Relaxed point defects in Zn5Mg4Al5BeNaLi4Te20 (I-4)

Each is one defect in a periodic cell, named by the atoms that it adds and removes. Nearby atoms may have rearranged, and its site needn't be the most stable one. Unless it was free, the lattice is the bulk crystal's, which may come from another functional.

Li in place of one Be atom (Al20Be3Li17Mg16Na4Te80Zn20, charge -1), relaxed in r2SCAN:
160
Lattice="0 14.0416 -12.2809 14.0416 0 -12.2809 -14.0416 0 -12.2809" pbc="T T T"
Te 0.659 12.066 -32.3
Mg 1.398 9.816 -30.804
Mg -4.235 12.657 -30.615
Te -0.86 9.285 -29.263
Te 3.569 10.455 -29.135
Te -1.992 13.405 -29.124
Te -6.495 12.061 -29.045
Li -5.584 9.851 -27.699
Na 0 7.021 -27.631
Zn 4.255 8.38 -27.642
Zn -1.363 11.322 -27.628
Li 2.852 12.623 -27.625
Te -3.453 10.608 -26.183
Te -9.001 13.516 -26.218
Te 5.033 13.525 -26.228
Te 6.344 9.008 -26.145
Te 0.708 11.959 -26.098
Te -2.244 6.128 -26.009
Te 2.244 7.911 -26.008
Mg 5.603 11.256 -24.651
Al -4.184 12.605 -24.653
Mg -8.406 11.255 -24.649
Al 9.862 12.612 -24.639
Al -1.388 4.113 -24.534
Mg 2.757 5.6 -24.509
Al -6.995 7.024 -24.55
Al 6.994 7.017 -24.55
Mg -2.757 8.44 -24.509
Al 1.388 9.927 -24.534
Te 2.161 0.666 -23.118
Te -6.143 11.784 -23.113
Te 7.885 11.786 -23.124
Te -2.161 13.375 -23.118
Te 11.889 13.361 -23.1
Te -3.433 3.432 -23.01
Te 0.559 4.869 -23.021
Te 4.999 6.368 -22.976
Te -5 7.676 -22.976
Te 8.996 7.679 -22.965
Te -0.559 9.171 -23.021
Te -10.577 10.593 -22.981
Te 3.434 10.609 -23.01
Li -1.463 11.236 -21.55
Zn -2.731 1.385 -21.512
Li 1.465 2.805 -21.55
Zn 5.634 4.292 -21.471
Li 0.001 7.021 -21.491
Zn -5.635 9.753 -21.472
Zn 8.387 9.772 -21.469
Li 12.607 11.22 -21.545
Zn -11.29 12.676 -21.514
Zn 2.733 12.656 -21.512
Li -4.215 5.557 -21.434
Li -9.841 8.456 -21.438
Li 4.216 8.486 -21.431
Te -12.054 7.54 -20.084
Te -0.655 2.02 -20.007
Te 3.589 3.588 -19.973
Te -2.151 6.462 -19.962
Te 2.151 7.58 -19.961
Te -3.588 10.454 -19.974
Te 10.469 10.486 -20.003
Te 0.656 12.02 -20.008
Te -4.76 0.878 -19.87
Te -6.355 4.859 -19.866
Te 7.701 4.868 -19.883
Te -7.701 9.174 -19.883
Te 6.356 9.182 -19.865
Te -9.276 13.178 -19.859
Te 4.762 13.164 -19.869
Mg -1.421 4.263 -18.475
Al -11.215 5.579 -18.505
Al 11.214 8.463 -18.505
Mg 1.42 9.778 -18.473
Al -0.003 0.026 -18.433
Al 2.907 5.633 -18.448
Zn -7.031 7.019 -18.404
Zn 7.031 7.022 -18.404
Al -2.907 8.409 -18.449
Al 0.003 14.015 -18.434
Mg 4.235 1.417 -18.332
Al -5.584 2.837 -18.331
Al 8.45 2.842 -18.344
Al -8.451 11.2 -18.344
Al 5.585 11.205 -18.33
Mg -4.235 12.624 -18.333
Te -13.182 4.756 -16.983
Te 0.89 4.777 -16.974
Te -9.197 6.335 -16.963
Te 9.197 7.707 -16.962
Te -0.892 9.264 -16.974
Te 10.473 3.586 -16.854
Te 4.939 6.312 -16.884
Te -4.939 7.729 -16.884
Te 1.987 0.675 -16.838
Te -7.546 1.981 -16.765
Te 6.505 1.988 -16.755
Te -3.587 3.568 -16.8
Te 3.587 10.474 -16.799
Te -6.504 12.053 -16.756
Te -1.987 13.365 -16.839
Be -7.02 0 -15.351
Be 7.021 -0.001 -15.351
Li -8.457 4.191 -15.419
Li 5.603 4.168 -15.357
Zn -4.302 5.658 -15.355
Zn 9.787 5.662 -15.361
Na 0 7.02 -15.351
Zn 4.302 8.384 -15.356
Li -5.603 9.873 -15.357
Li -2.829 1.436 -15.284
Li 11.189 1.417 -15.345
Zn -12.679 2.719 -15.347
Zn 1.359 2.766 -15.342
Zn -1.359 11.275 -15.342
Li 2.83 12.606 -15.283
Te -5.039 0.526 -13.937
Te 9.009 0.516 -13.947
Te -10.589 3.433 -13.903
Te -6.385 5.029 -13.859
Te 7.697 5.034 -13.863
Te 6.385 9.013 -13.859
Te 13.333 2.081 -13.818
Te 3.434 3.452 -13.849
Te -3.434 10.589 -13.849
Te -0.686 2.177 -13.739
Te -2.266 6.161 -13.719
Te 2.266 7.88 -13.72
Te 0.686 11.864 -13.739
Al -9.858 1.436 -12.372
Al 4.179 1.43 -12.358
Mg -5.637 2.786 -12.368
Mg 8.438 2.785 -12.37
Zn -0.001 0.01 -12.298
Zn 0.002 14.031 -12.298
Al -1.443 4.194 -12.197
Mg 2.795 5.622 -12.179
Mg -2.796 8.419 -12.178
Al 1.442 9.847 -12.197
Te 2.154 0.68 -10.819
Te -7.9 2.261 -10.831
Te 6.157 2.255 -10.843
Te -3.465 3.448 -10.7
Te 5.045 6.363 -10.684
Te 0.518 5.033 -10.618
Te -0.518 9.008 -10.618
Li 1.436 2.821 -9.264
Na -7.021 0.001 -9.213
Na 7.021 0 -9.208
Zn -2.751 1.366 -9.234
Zn 5.655 4.27 -9.189
Li -4.2 5.586 -9.157
Be 0 7.02 -9.21
Te -1.988 6.502 -7.803
Te -0.659 1.975 -7.738
Te 3.573 3.556 -7.722
Te -4.765 0.864 -7.579
Mg -1.399 4.225 -6.243
Mg 4.235 1.385 -6.052
Te 1.992 0.636 -4.562

Li in place of one Mg atom (Al20Be4Li17Mg15Na4Te80Zn20, charge -1), relaxed in r2SCAN:
160
Lattice="0 14.0416 -12.2809 14.0416 0 -12.2809 -14.0416 0 -12.2809" pbc="T T T"
Te 0.654 12.066 -32.299
Mg 1.402 9.815 -30.817
Mg -4.242 12.646 -30.593
Te -0.857 9.28 -29.27
Te 3.567 10.456 -29.133
Te -1.985 13.391 -29.102
Te -6.502 12.062 -29.03
Zn 4.277 8.382 -27.657
Li -5.594 9.842 -27.653
Na 0.003 7.021 -27.639
Zn -1.361 11.295 -27.611
Li 2.832 12.598 -27.589
Te 6.369 9.006 -26.161
Te -8.991 13.526 -26.218
Te 5.034 13.526 -26.227
Te -3.423 10.587 -26.139
Te -2.25 6.154 -26.004
Te 2.259 7.891 -26.002
Te 0.695 11.887 -26.021
Li -8.443 11.27 -24.678
Mg 5.627 11.256 -24.665
Al -4.207 12.591 -24.615
Al 9.867 12.606 -24.646
Zn -14.012 14.037 -24.562
Al -1.43 4.182 -24.483
Mg 2.788 5.624 -24.462
Mg -2.801 8.42 -24.463
Al 1.436 9.861 -24.478
Te -6.184 11.761 -23.18
Te 2.176 0.694 -23.113
Te 7.89 11.788 -23.125
Te -2.146 13.356 -23.105
Te 11.893 13.358 -23.108
Te -3.451 3.432 -22.987
Te 5.036 6.373 -22.965
Te -5.033 7.662 -22.966
Te 9.008 7.676 -22.967
Te -10.561 10.613 -23.001
Te 3.462 10.611 -22.985
Te 0.521 5.029 -22.897
Te -0.517 9.009 -22.901
Zn -2.741 1.359 -21.509
Li 1.453 2.817 -21.55
Zn 5.667 4.271 -21.482
Be 0.006 7.02 -21.493
Li -9.849 8.495 -21.461
Zn -5.647 9.81 -21.531
Zn 8.379 9.766 -21.471
Li -1.439 11.216 -21.539
Li 12.599 11.214 -21.539
Zn -11.295 12.643 -21.548
Zn 2.751 12.686 -21.501
Na -7.023 13.997 -21.539
Li -4.188 5.58 -21.448
Li 4.198 8.468 -21.439
Te -1.983 6.504 -20.086
Te -12.047 7.537 -20.09
Te 1.994 7.536 -20.086
Te -0.651 1.989 -20.018
Te 3.59 3.563 -20.001
Te -3.579 10.477 -19.998
Te 10.454 10.482 -19.996
Te 0.662 12.052 -20.013
Te -4.76 0.869 -19.86
Te -6.331 4.869 -19.886
Te 7.708 4.865 -19.879
Te -7.685 9.191 -19.893
Te 6.336 9.18 -19.874
Te -9.284 13.178 -19.865
Te 4.773 13.178 -19.857
Mg -1.393 4.236 -18.524
Al -11.204 5.585 -18.511
Al 2.849 5.584 -18.503
Al -2.828 8.462 -18.506
Al 11.204 8.455 -18.503
Mg 1.415 9.805 -18.508
Al -0.002 -0.001 -18.421
Zn -7.017 7.038 -18.438
Zn 7.02 7.019 -18.412
Al -8.45 11.208 -18.353
Mg 4.237 1.391 -18.329
Al -5.586 2.846 -18.34
Al 8.458 2.834 -18.344
Al 5.589 11.206 -18.322
Mg -4.231 12.644 -18.333
Te -13.175 4.761 -16.988
Te 0.869 4.766 -16.984
Te -9.173 6.337 -16.972
Te 4.863 6.337 -16.96
Te -4.857 7.708 -16.966
Te 9.182 7.71 -16.96
Te -0.857 9.268 -16.973
Te 1.986 0.659 -16.824
Te -7.529 2 -16.761
Te 6.504 1.99 -16.759
Te -3.556 3.591 -16.848
Te 10.481 3.585 -16.849
Te 3.573 10.444 -16.833
Te -6.498 12.053 -16.761
Te -1.985 13.382 -16.827
Be 7.025 -0.001 -15.356
Li -8.464 4.197 -15.403
Li 5.58 4.196 -15.401
Zn -4.269 5.664 -15.371
Zn 9.762 5.658 -15.367
Li -5.571 9.85 -15.405
Be -7.042 0.013 -15.323
Li -2.832 1.446 -15.295
Li 11.22 1.444 -15.305
Zn -12.67 2.745 -15.333
Zn 1.361 2.748 -15.333
Na 0.023 7.016 -15.334
Zn 4.335 8.39 -15.317
Zn -1.345 11.295 -15.325
Li 2.867 12.596 -15.267
Te -5.018 0.514 -13.941
Te 9.015 0.517 -13.946
Te -10.61 3.479 -13.857
Te 3.433 3.464 -13.855
Te -6.358 5.034 -13.878
Te 7.683 5.022 -13.878
Te -3.433 10.582 -13.858
Te 6.375 9.038 -13.84
Te -0.684 2.159 -13.738
Te 13.361 2.155 -13.74
Te -2.25 6.155 -13.722
Te 2.261 7.898 -13.713
Te 0.691 11.874 -13.731
Al -9.839 1.418 -12.407
Al 4.185 1.441 -12.366
Mg -5.625 2.77 -12.382
Mg 8.424 2.79 -12.384
Zn -0.003 -0.001 -12.276
Al -7.019 7.018 -12.283
Al 7.023 7.048 -12.316
Al -1.431 4.185 -12.194
Mg 2.797 5.646 -12.179
Mg -2.781 8.417 -12.179
Al 1.465 9.865 -12.154
Te 2.162 0.687 -10.823
Te -7.887 2.261 -10.844
Te 6.159 2.255 -10.845
Te -3.455 3.432 -10.706
Te 5.047 6.371 -10.69
Te 0.524 5.032 -10.616
Te -0.53 9.005 -10.612
Li 1.448 2.828 -9.256
Na 7.024 0.002 -9.211
Zn -2.747 1.35 -9.231
Zn 5.66 4.289 -9.205
Li -4.192 5.574 -9.163
Be -0.002 7.023 -9.21
Te -1.99 6.5 -7.802
Te -0.655 1.982 -7.738
Te 3.596 3.558 -7.716
Te -4.781 0.862 -7.594
Mg -1.397 4.23 -6.244
Al 0.006 0.001 -6.136
Mg 4.241 1.395 -6.027
Te 1.99 0.646 -4.536

Mg in place of one Al atom (Al19Be4Li16Mg17Na4Te80Zn20, charge -1), relaxed in r2SCAN:
160
Lattice="0 14.0416 -12.2809 14.0416 0 -12.2809 -14.0416 0 -12.2809" pbc="T T T"
Te 0.658 12.061 -32.303
Mg 1.387 9.815 -30.799
Mg -4.242 12.634 -30.562
Te -0.868 9.273 -29.262
Te 3.562 10.453 -29.125
Te -1.966 13.392 -29.104
Te -6.401 12.088 -28.947
Li -5.564 9.861 -27.668
Na -0.004 7.024 -27.626
Zn 4.276 8.378 -27.643
Zn -1.356 11.295 -27.615
Li 2.832 12.599 -27.581
Be 7.021 14.038 -27.627
Te 6.363 9.008 -26.153
Te -8.983 13.532 -26.23
Te 5.034 13.519 -26.221
Te -3.414 10.581 -26.117
Te -2.26 6.153 -25.997
Te 2.252 7.89 -25.998
Te 0.69 11.884 -26.025
Mg -8.414 11.251 -24.687
Mg 5.622 11.253 -24.639
Al -4.171 12.614 -24.638
Al 9.846 12.593 -24.636
Zn 14.031 14.036 -24.551
Al -1.438 4.181 -24.476
Mg 2.782 5.612 -24.475
Al 1.447 9.869 -24.47
Mg -2.777 8.417 -24.448
Te 2.159 0.689 -23.105
Te -6.157 11.785 -23.132
Te 7.896 11.754 -23.11
Te -2.141 13.352 -23.099
Te 11.873 13.355 -23.097
Te -3.461 3.43 -22.984
Te 5.033 6.342 -22.993
Te 9.038 7.641 -23.007
Te -5.039 7.671 -22.97
Te -10.579 10.613 -22.992
Te 3.448 10.633 -22.971
Te 0.515 5.031 -22.898
Te -0.509 9.009 -22.891
Zn -2.754 1.355 -21.498
Li 1.448 2.829 -21.543
Zn 5.661 4.271 -21.477
Be 0.005 7.022 -21.484
Li 4.202 8.45 -21.468
Zn 8.368 9.689 -21.47
Zn -5.664 9.767 -21.485
Li -1.439 11.211 -21.531
Li 12.581 11.215 -21.526
Zn -11.294 12.683 -21.515
Zn 2.754 12.748 -21.497
Na -7.018 14.037 -21.493
Na 7.02 14.039 -21.504
Li -4.198 5.574 -21.444
Li -9.85 8.47 -21.447
Te -1.996 6.503 -20.088
Te 1.987 7.544 -20.088
Te -12.059 7.557 -20.087
Te -0.649 1.984 -20.022
Te 3.586 3.565 -19.999
Te 6.348 9.071 -19.954
Te -3.594 10.473 -20.002
Te 10.443 10.476 -19.999
Te 0.65 12.056 -20.023
Te -4.762 0.854 -19.857
Te 7.713 4.824 -19.881
Te -6.333 4.856 -19.879
Te -7.708 9.175 -19.88
Te -9.276 13.177 -19.859
Te 4.733 13.279 -19.924
Mg -1.395 4.233 -18.528
Al -11.211 5.601 -18.51
Al 2.848 5.6 -18.507
Zn 7.012 7.015 -18.476
Al -2.853 8.452 -18.503
Al 11.19 8.463 -18.503
Mg 1.398 9.814 -18.495
Al 0.01 0.003 -18.418
Zn -7.026 7.008 -18.423
Al 0.015 14.03 -18.418
Mg 4.241 1.407 -18.325
Al -5.59 2.823 -18.337
Al 8.464 2.817 -18.34
Al -8.456 11.202 -18.338
Mg 5.597 11.204 -18.327
Mg -4.221 12.633 -18.313
Te -13.178 4.774 -16.98
Te 0.868 4.765 -16.994
Te -9.185 6.335 -16.962
Te 4.862 6.34 -16.966
Te -4.876 7.698 -16.962
Te 9.169 7.704 -16.972
Te -0.893 9.274 -16.986
Te -3.557 3.586 -16.857
Te 2 0.66 -16.826
Te -7.529 1.987 -16.753
Te 6.509 1.984 -16.754
Te 10.482 3.581 -16.844
Te 3.446 10.447 -16.782
Te -6.502 12.049 -16.757
Te -1.98 13.389 -16.82
Li -8.469 4.18 -15.413
Li 5.58 4.207 -15.417
Zn -4.275 5.649 -15.371
Zn 9.765 5.673 -15.383
Na 0.015 7.029 -15.366
Zn 4.21 8.406 -15.386
Li -5.579 9.843 -15.397
Be -6.946 0 -15.334
Li -2.822 1.449 -15.308
Li 11.216 1.442 -15.298
Zn -12.682 2.737 -15.344
Zn 1.367 2.754 -15.339
Zn -1.357 11.296 -15.333
Li 2.826 12.589 -15.282
Te 9.013 0.511 -13.942
Te -4.998 0.562 -13.893
Te -10.611 3.448 -13.863
Te 3.444 3.469 -13.868
Te -6.37 5.021 -13.89
Te 7.68 5.041 -13.886
Te 6.341 8.997 -13.896
Te -3.433 10.583 -13.862
Te -0.69 2.17 -13.753
Te 13.356 2.156 -13.735
Te -2.241 6.147 -13.739
Te 2.24 7.858 -13.675
Te 0.674 11.884 -13.719
Al -9.85 1.423 -12.371
Al 4.179 1.442 -12.372
Mg -5.615 2.806 -12.351
Mg 8.418 2.794 -12.391
Zn -0.004 0.01 -12.3
Al -7.015 7.008 -12.292
Al 7.011 7.031 -12.295
Al -1.432 4.185 -12.197
Mg 2.786 5.609 -12.158
Mg -2.773 8.411 -12.201
Al 1.428 9.852 -12.188
Te 2.133 0.71 -10.857
Te 6.156 2.266 -10.857
Te -7.888 2.25 -10.836
Te -3.441 3.437 -10.686
Te 5.039 6.369 -10.681
Te 0.511 5.028 -10.603
Te -0.53 9.017 -10.606
Li 1.447 2.827 -9.254
Zn -2.73 1.354 -9.222
Zn 5.663 4.276 -9.196
Li -4.192 5.57 -9.153
Be -0.009 7.025 -9.207
Te -1.992 6.505 -7.798
Te -0.648 1.984 -7.725
Te 3.584 3.59 -7.718
Te -4.754 0.844 -7.579
Mg -1.397 4.235 -6.24
Mg 4.241 1.399 -6.068
Te 1.994 0.656 -4.54

Na in place of one Zn atom (Al20Be4Li16Mg16Na5Te80Zn19, charge -1), relaxed in r2SCAN:
160
Lattice="0 14.0416 -12.2809 14.0416 0 -12.2809 -14.0416 0 -12.2809" pbc="T T T"
Te 0.687 12.069 -32.341
Mg 1.397 9.83 -30.826
Mg -4.244 12.653 -30.627
Te -0.867 9.285 -29.282
Te 3.559 10.448 -29.125
Te -1.985 13.392 -29.137
Te -6.5 12.053 -29.045
Zn 4.257 8.366 -27.659
Li -5.582 9.855 -27.678
Na -0.022 7.029 -27.626
Zn -1.365 11.307 -27.636
Li 2.811 12.596 -27.603
Be -7.021 14.04 -27.631
Te 6.353 8.988 -26.187
Te -8.986 13.54 -26.212
Te 5.015 13.51 -26.247
Te -3.442 10.623 -26.146
Te -2.313 6.296 -25.99
Te 2.242 7.879 -25.997
Te 0.677 11.884 -26.026
Mg 5.54 11.212 -24.704
Mg -8.436 11.258 -24.663
Na -0.001 0 -24.557
Al -7.021 7.021 -24.556
Al -4.192 12.634 -24.644
Al 9.752 12.576 -24.591
Al -1.464 4.287 -24.535
Mg 2.784 5.606 -24.461
Al 1.408 9.85 -24.481
Mg -2.829 8.5 -24.422
Te 7.744 11.726 -23.137
Te -6.163 11.8 -23.126
Te -2.159 13.364 -23.098
Te 2.393 0.769 -22.984
Te -3.457 3.462 -23.007
Te 5.034 6.371 -22.971
Te 9.007 7.671 -22.971
Te -10.586 10.58 -23.006
Te 3.419 10.6 -22.979
Te 11.647 13.274 -22.984
Te 0.502 5.056 -22.911
Te -5.053 7.687 -22.939
Te -0.532 9.026 -22.878
Zn -2.821 1.351 -21.529
Li 1.45 2.849 -21.539
Zn 5.683 4.281 -21.483
Li -4.203 5.565 -21.453
Be 0.002 7.021 -21.494
Li -9.839 8.476 -21.453
Zn -5.676 9.784 -21.466
Zn 8.358 9.763 -21.484
Li -1.446 11.23 -21.522
Li 12.592 11.194 -21.54
Zn -11.22 12.693 -21.528
Zn 2.735 12.677 -21.489
Na 7.012 14.017 -21.502
Li 4.186 8.461 -21.446
Te -0.688 1.974 -20.06
Te -1.997 6.48 -20.108
Te 1.988 7.542 -20.078
Te -12.045 7.562 -20.108
Te 3.605 3.572 -20.004
Te -3.594 10.483 -20.001
Te 10.437 10.47 -20.006
Te 0.65 12.056 -19.989
Te -6.333 4.864 -19.868
Te 7.718 4.875 -19.879
Te -7.709 9.177 -19.868
Te 6.323 9.168 -19.88
Te -4.818 0.896 -19.837
Te -9.222 13.146 -19.837
Te 4.756 13.175 -19.843
Al -0.001 0 -18.465
Mg -1.397 4.212 -18.544
Al -11.195 5.609 -18.537
Al 2.853 5.583 -18.508
Al -2.848 8.432 -18.537
Al 11.188 8.459 -18.509
Mg 1.388 9.799 -18.497
Zn -7.022 7.02 -18.423
Zn 7.021 7.022 -18.421
Mg 4.243 1.388 -18.345
Al -5.61 2.847 -18.307
Al 8.459 2.854 -18.334
Al -8.432 11.194 -18.307
Al 5.582 11.189 -18.334
Mg -4.213 12.644 -18.301
Te -13.145 4.815 -17.008
Te 0.866 4.756 -17.001
Te -9.178 6.333 -16.976
Te 4.875 6.325 -16.963
Te -4.866 7.708 -16.977
Te 9.167 7.718 -16.963
Te -0.897 9.225 -17.007
Te 1.984 0.65 -16.855
Te 6.499 1.989 -16.764
Te -3.559 3.593 -16.844
Te 10.471 3.604 -16.838
Te 3.57 10.439 -16.837
Te -1.974 13.354 -16.785
Te -7.563 1.997 -16.735
Te -6.48 12.045 -16.735
Be 7.021 0.002 -15.351
Zn 1.364 2.735 -15.355
Li -8.476 4.204 -15.391
Li 5.582 4.187 -15.397
Zn -4.258 5.676 -15.379
Zn 9.764 5.683 -15.36
Zn 4.278 8.36 -15.36
Li -5.566 9.838 -15.391
Li -2.811 1.445 -15.322
Li 11.195 1.448 -15.303
Zn -12.691 2.819 -15.315
Na 0.024 7.012 -15.344
Zn -1.351 11.221 -15.316
Li 2.847 12.593 -15.3
Te -5.016 0.532 -13.965
Te 8.986 0.502 -13.933
Te 13.276 2.39 -13.857
Te 3.442 3.419 -13.865
Te 7.672 5.035 -13.873
Te -6.354 5.054 -13.906
Te 6.37 9.007 -13.872
Te 0.764 11.652 -13.856
Te -10.58 3.457 -13.838
Te -3.463 10.585 -13.837
Te -0.679 2.158 -13.745
Te -2.243 6.163 -13.717
Te 2.314 7.748 -13.708
Al 4.191 1.408 -12.363
Mg -5.54 2.83 -12.423
Mg 8.435 2.784 -12.383
Zn -0.001 0 -12.281
Al -9.754 1.466 -12.309
Al -7.022 7.021 -12.288
Al 1.463 9.755 -12.253
Al -1.408 4.192 -12.2
Mg -2.784 8.435 -12.18
Mg 2.828 5.542 -12.141
Te -7.745 2.318 -10.855
Te 2.157 0.678 -10.817
Te 6.163 2.243 -10.846
Te -3.419 3.442 -10.698
Te 5.052 6.354 -10.658
Te 0.531 5.015 -10.597
Te -0.503 8.986 -10.629
Na -7.011 0.028 -9.221
Zn -2.735 1.365 -9.207
Li 1.446 2.811 -9.241
Zn 5.676 4.258 -9.185
Li -4.186 5.581 -9.165
Be -0.002 7.021 -9.212
Te -1.989 6.499 -7.798
Te -0.649 1.984 -7.708
Te 3.594 3.558 -7.72
Te -4.756 0.868 -7.561
Mg -1.389 4.241 -6.218
Al 0 -0.001 -6.099
Mg 4.212 1.397 -6.019
Te 1.974 0.686 -4.503

Zn in place of one Al atom (Al19Be4Li16Mg16Na4Te80Zn21, charge -1), relaxed in r2SCAN:
160
Lattice="0 14.0416 -12.2809 14.0416 0 -12.2809 -14.0416 0 -12.2809" pbc="T T T"
Te 0.655 12.058 -32.3
Mg 1.39 9.809 -30.801
Mg -4.277 12.629 -30.565
Te -0.866 9.274 -29.262
Te 3.561 10.453 -29.125
Te -1.986 13.386 -29.111
Te -6.486 12.058 -29.013
Li -5.58 9.875 -27.691
Na -0.002 7.023 -27.628
Zn 4.276 8.379 -27.644
Zn -1.359 11.298 -27.617
Li 2.828 12.598 -27.58
Be -6.982 14.017 -27.649
Te 6.364 9.01 -26.154
Te -8.997 13.528 -26.232
Te 5.031 13.522 -26.221
Te -3.427 10.583 -26.13
Te -2.259 6.156 -25.999
Te 2.253 7.89 -25.999
Te 0.686 11.886 -26.02
Mg -8.417 11.252 -24.684
Mg 5.622 11.255 -24.641
Al -4.178 12.613 -24.645
Al 9.846 12.598 -24.639
Zn 14.034 14.036 -24.557
Al -1.437 4.184 -24.477
Mg 2.787 5.62 -24.465
Mg -2.782 8.422 -24.455
Al 1.446 9.869 -24.469
Te 2.157 0.689 -23.104
Te -6.159 11.788 -23.128
Te 7.896 11.759 -23.112
Te -2.15 13.355 -23.101
Te 11.876 13.356 -23.1
Te -3.459 3.432 -22.984
Te 5.034 6.36 -22.974
Te -5.039 7.676 -22.967
Te 9.015 7.665 -22.977
Te -10.582 10.612 -22.989
Te 3.452 10.624 -22.972
Te 0.515 5.035 -22.896
Te -0.513 9.012 -22.893
Zn -2.756 1.355 -21.498
Li 1.446 2.83 -21.54
Zn 5.662 4.277 -21.473
Be 0.004 7.025 -21.483
Zn -5.663 9.77 -21.481
Li -1.438 11.217 -21.531
Li 12.583 11.215 -21.529
Zn -11.297 12.683 -21.512
Zn 2.789 12.723 -21.462
Na 7.01 14.031 -21.501
Li -4.197 5.577 -21.443
Li -9.85 8.469 -21.445
Li 4.209 8.469 -21.438
Zn 8.343 9.719 -21.433
Te -1.995 6.506 -20.086
Te -12.056 7.545 -20.085
Te 1.987 7.547 -20.083
Te -0.654 1.985 -20.02
Te 3.585 3.567 -19.997
Te -3.592 10.48 -19.998
Te 10.446 10.482 -19.995
Te 0.655 12.056 -20.019
Te -4.769 0.855 -19.859
Te -6.334 4.86 -19.878
Te 7.705 4.855 -19.875
Te -7.708 9.179 -19.878
Te 6.317 9.165 -19.89
Te -9.278 13.179 -19.856
Te 4.778 13.193 -19.872
Mg -1.399 4.234 -18.524
Al -11.204 5.587 -18.509
Al 2.846 5.601 -18.504
Zn 6.999 7.063 -18.471
Al -2.84 8.459 -18.502
Al 11.191 8.466 -18.503
Mg 1.433 9.826 -18.49
Al -0.002 0 -18.417
Zn -7.021 7.014 -18.423
Al 0.012 14.032 -18.419
Mg 4.232 1.407 -18.321
Al -5.594 2.824 -18.337
Al 8.454 2.837 -18.341
Al -8.458 11.205 -18.337
Zn 5.595 11.204 -18.322
Mg -4.227 12.644 -18.316
Te -13.176 4.772 -16.982
Te 0.864 4.766 -16.991
Te -9.18 6.335 -16.963
Te 4.862 6.344 -16.965
Te -4.868 7.706 -16.964
Te 9.17 7.712 -16.969
Te -0.87 9.277 -16.99
Te -3.564 3.589 -16.851
Te 1.988 0.658 -16.824
Te -7.538 1.987 -16.757
Te 6.502 1.991 -16.755
Te 10.477 3.586 -16.845
Te 3.54 10.476 -16.835
Te -6.504 12.053 -16.757
Te -1.983 13.389 -16.821
Li -8.468 4.182 -15.409
Li 5.573 4.209 -15.411
Zn -4.276 5.657 -15.368
Zn 9.764 5.676 -15.383
Na 0.009 7.026 -15.357
Zn 4.23 8.429 -15.406
Li -5.577 9.848 -15.397
Be 7.017 0.001 -15.348
Li -2.828 1.444 -15.307
Li 11.213 1.446 -15.3
Zn -12.68 2.738 -15.344
Zn 1.356 2.752 -15.336
Zn -1.355 11.293 -15.336
Li 2.833 12.577 -15.304
Te -5.019 0.534 -13.926
Te 9.009 0.516 -13.945
Te -10.612 3.454 -13.859
Te 3.433 3.464 -13.863
Te -6.37 5.031 -13.884
Te 7.678 5.042 -13.884
Te 6.351 9.001 -13.894
Te -3.432 10.584 -13.86
Te -0.691 2.163 -13.743
Te 13.356 2.158 -13.737
Te -2.249 6.154 -13.727
Te 2.251 7.877 -13.699
Te 0.682 11.883 -13.73
Al -9.852 1.425 -12.371
Al 4.176 1.44 -12.365
Mg -5.621 2.79 -12.373
Mg 8.417 2.794 -12.388
Zn 0.007 0.007 -12.281
Al -7.017 7.017 -12.282
Al 7.012 7.033 -12.292
Al -1.437 4.184 -12.195
Mg 2.784 5.622 -12.172
Mg -2.789 8.416 -12.183
Al 1.429 9.853 -12.193
Te 6.156 2.263 -10.851
Te 2.152 0.691 -10.831
Te -7.889 2.256 -10.84
Te -3.454 3.435 -10.695
Te 5.036 6.368 -10.682
Te 0.513 5.029 -10.609
Te -0.527 9.014 -10.608
Li 1.449 2.825 -9.256
Na -7.021 0 -9.212
Zn -2.739 1.358 -9.222
Zn 5.66 4.276 -9.194
Li -4.198 5.575 -9.156
Be -0.007 7.022 -9.207
Te -1.993 6.506 -7.799
Te -0.652 1.986 -7.73
Te 3.589 3.569 -7.713
Te -4.763 0.859 -7.577
Mg -1.399 4.236 -6.241
Mg 4.248 1.359 -6.075
Te 1.992 0.654 -4.542
